Relaxed surfaces of PbAl12 (I4/mmm)

Miller indices refer to the conventional cell with roughly a = 9.3 Å, c = 5.4 Å. A slab's termination, or an adsorbate's site, needn't be the most stable one. Unless it was free, the lattice is the bulk crystal's, which may come from another functional.

A (110) slab (24 Al and 2 Pb atoms), relaxed in r2SCAN with the first 13 atoms held:
26
Lattice="5.2853 0 0 2.6427 6.6123 0 0 0 26.1926" pbc="T T F"
Al 5.285 1.743 6.115
Al 2.643 4.87 6.115
Al 2.643 2.273 6.896
Al 5.285 4.34 6.896
Al 1.314 0 7.751
Al 3.972 0 7.751
Al 5.285 2.352 8.83
Al 2.643 4.261 8.83
Al 2.643 1.452 9.668
Al 5.285 5.16 9.668
Pb 0 0 11.12
Al 1.321 3.306 11.12
Al 3.964 3.306 11.12
Al 2.643 1.45 12.576
Al 5.285 5.162 12.576
Al 5.285 2.33 13.461
Al 2.643 4.282 13.461
Al 1.322 0 14.437
Al 3.963 0 14.437
Al 2.643 2.379 15.376
Al 5.285 4.233 15.376
Al 5.285 1.477 16.278
Al 2.643 5.135 16.278
Pb 2.643 0 17.552
Al 1.321 3.306 17.775
Al 3.964 3.306 17.775

A (110) slab (24 Al and 2 Pb atoms), relaxed in r2SCAN with the first 13 atoms held:
26
Lattice="5.2853 0 0 2.6427 6.6123 0 0 0 26.1926" pbc="T T F"
Al 1.321 3.306 5.918
Al 3.964 3.306 5.918
Pb 2.643 0 6.137
Al 5.285 1.476 7.418
Al 2.643 5.137 7.418
Al 2.643 2.374 8.314
Al 5.285 4.238 8.314
Al 1.321 0 9.266
Al 3.964 0 9.266
Al 5.285 2.344 10.229
Al 2.643 4.269 10.229
Al 2.643 1.452 11.12
Al 5.285 5.16 11.12
Al 1.321 3.306 12.566
Al 3.964 3.306 12.566
Pb 0 0 12.709
Al 2.643 1.443 14.039
Al 5.285 5.17 14.039
Al 5.285 2.369 14.878
Al 2.643 4.244 14.878
Al 1.311 0 15.96
Al 3.974 0 15.96
Al 2.643 2.267 16.808
Al 5.285 4.345 16.808
Al 5.285 1.746 17.592
Al 2.643 4.866 17.592

A (110) slab with O added as an adsorbate (48 Al, 1 O and 4 Pb atoms), relaxed in r2SCAN with the first 26 atoms held:
53
Lattice="2.6427 6.6123 0 -7.928 6.6123 0 0 0 26.1926" pbc="T T F"
Al -3.964 3.306 5.918
Al -1.321 3.306 5.918
Al 1.321 3.306 5.918
Al -3.964 9.918 5.918
Pb -5.285 6.612 6.137
Pb 0 6.612 6.137
Al 0 1.476 7.418
Al -2.643 5.137 7.418
Al -2.643 8.088 7.418
Al -5.285 11.749 7.418
Al -2.643 2.374 8.314
Al 0 4.238 8.314
Al -5.285 8.986 8.314
Al -2.643 10.851 8.314
Al -6.607 6.612 9.266
Al -3.964 6.612 9.266
Al -1.321 6.612 9.266
Al 1.321 6.612 9.266
Al 0 2.344 10.229
Al -2.643 4.269 10.229
Al -2.643 8.956 10.229
Al -5.285 10.881 10.229
Al -5.285 5.16 11.12
Al 0 5.16 11.12
Al -5.285 8.064 11.12
Al 0 8.064 11.12
Al -1.305 3.344 12.549
Al -6.598 9.893 12.546
Al -3.949 3.351 12.609
Pb -7.908 6.615 12.569
Al -3.948 9.87 12.577
Pb -2.738 6.636 12.706
Al 0.091 5.195 14.012
Al -5.353 7.966 14.022
Al 0.102 8.08 14.006
Al -5.376 5.117 14.149
Al 0.007 2.385 14.834
Al -5.326 10.764 14.801
Al -2.493 4.272 14.892
Al -2.609 8.999 14.912
Al -3.818 6.57 15.76
Al -1.196 6.685 15.84
Al 1.484 6.585 15.961
Al -6.462 6.463 16.32
Al -5.106 8.711 16.725
Al -2.547 2.339 16.818
Al -0.079 4.405 16.774
Al -4.889 4.209 16.973
Al 0.095 1.853 17.51
Al -5.378 11.149 17.516
Al -2.531 8.148 17.614
O -3.673 11.756 17.621
Al -2.483 5.16 17.667

A (110) slab with O added as an adsorbate (48 Al, 1 O and 4 Pb atoms), relaxed in r2SCAN with the first 26 atoms held:
53
Lattice="2.6427 6.6123 0 -7.928 6.6123 0 0 0 26.1926" pbc="T T F"
Al 0 1.743 6.115
Al -2.643 4.87 6.115
Al -2.643 8.355 6.115
Al -5.285 11.482 6.115
Al -2.643 2.273 6.896
Al 0 4.34 6.896
Al -5.285 8.885 6.896
Al -2.643 10.952 6.896
Al -6.614 6.612 7.751
Al -3.956 6.612 7.751
Al -1.329 6.612 7.751
Al 1.329 6.612 7.751
Al 0 2.352 8.83
Al -2.643 4.261 8.83
Al -2.643 8.964 8.83
Al -5.285 10.873 8.83
Al -5.285 5.16 9.668
Al 0 5.16 9.668
Al -5.285 8.064 9.668
Al 0 8.064 9.668
Pb 0 0 11.12
Al -3.964 3.306 11.12
Al -1.321 3.306 11.12
Al 1.321 3.306 11.12
Pb -2.643 6.612 11.12
Al -3.964 9.918 11.12
Al -0.019 5.2 12.542
Al -5.274 5.183 12.555
Al -5.273 8.104 12.597
Al -0.017 8.1 12.6
Al -0.009 2.325 13.41
Al -2.634 8.94 13.429
Al -2.642 4.302 13.497
Al -5.28 10.934 13.496
Al -3.963 6.637 14.445
Al 1.325 6.641 14.41
Al -6.601 6.665 14.415
Al -1.31 6.615 14.494
Al 0.057 4.268 15.267
Al -2.693 10.913 15.289
Al -2.699 2.365 15.423
Al -5.251 9.015 15.41
Al 0 1.567 16.181
Al -2.659 8.104 16.244
Al -2.682 5.098 16.263
Al -5.279 11.833 16.287
Pb -0.086 6.007 17.744
Al -1.355 3.213 17.795
Al 1.314 3.303 17.757
Al -4.044 9.935 17.835
Al -3.919 3.279 17.887
Pb -5.261 5.895 17.933
O -2.679 8.714 17.968

A (110) slab (48 Al and 4 Pb atoms), relaxed in r2SCAN with the first 26 atoms held:
52
Lattice="2.6427 6.6123 0 -7.928 6.6123 0 0 0 26.1926" pbc="T T F"
Al -3.964 3.306 5.918
Al -1.321 3.306 5.918
Al 1.321 3.306 5.918
Al -3.964 9.918 5.918
Pb -5.285 6.612 6.137
Pb 0 6.612 6.137
Al 0 1.476 7.418
Al -2.643 5.137 7.418
Al -2.643 8.088 7.418
Al -5.285 11.749 7.418
Al -2.643 2.374 8.314
Al 0 4.238 8.314
Al -5.285 8.986 8.314
Al -2.643 10.851 8.314
Al -6.607 6.612 9.266
Al -3.964 6.612 9.266
Al -1.321 6.612 9.266
Al 1.321 6.612 9.266
Al 0 2.344 10.229
Al -2.643 4.269 10.229
Al -2.643 8.956 10.229
Al -5.285 10.881 10.229
Al -5.285 5.16 11.12
Al 0 5.16 11.12
Al -5.285 8.064 11.12
Al 0 8.064 11.12
Al -3.964 3.306 12.572
Al -1.321 3.309 12.57
Al 1.323 3.308 12.569
Al -3.962 9.916 12.568
Pb -2.634 6.604 12.729
Pb 2.634 6.61 12.73
Al -5.285 5.165 14.045
Al 0.005 5.163 14.049
Al -5.286 8.056 14.039
Al 0.002 8.062 14.045
Al -0.013 2.386 14.868
Al -2.626 4.232 14.876
Al -2.662 8.994 14.874
Al -5.261 10.839 14.87
Al -1.33 6.617 15.95
Al -6.613 6.62 15.953
Al -3.951 6.611 15.952
Al 1.335 6.61 15.955
Al -2.638 2.257 16.811
Al -0.012 4.36 16.808
Al -5.266 8.868 16.811
Al -2.643 10.969 16.81
Al -0.007 1.755 17.568
Al -2.626 4.872 17.581
Al -2.65 8.354 17.582
Al -5.269 11.473 17.569
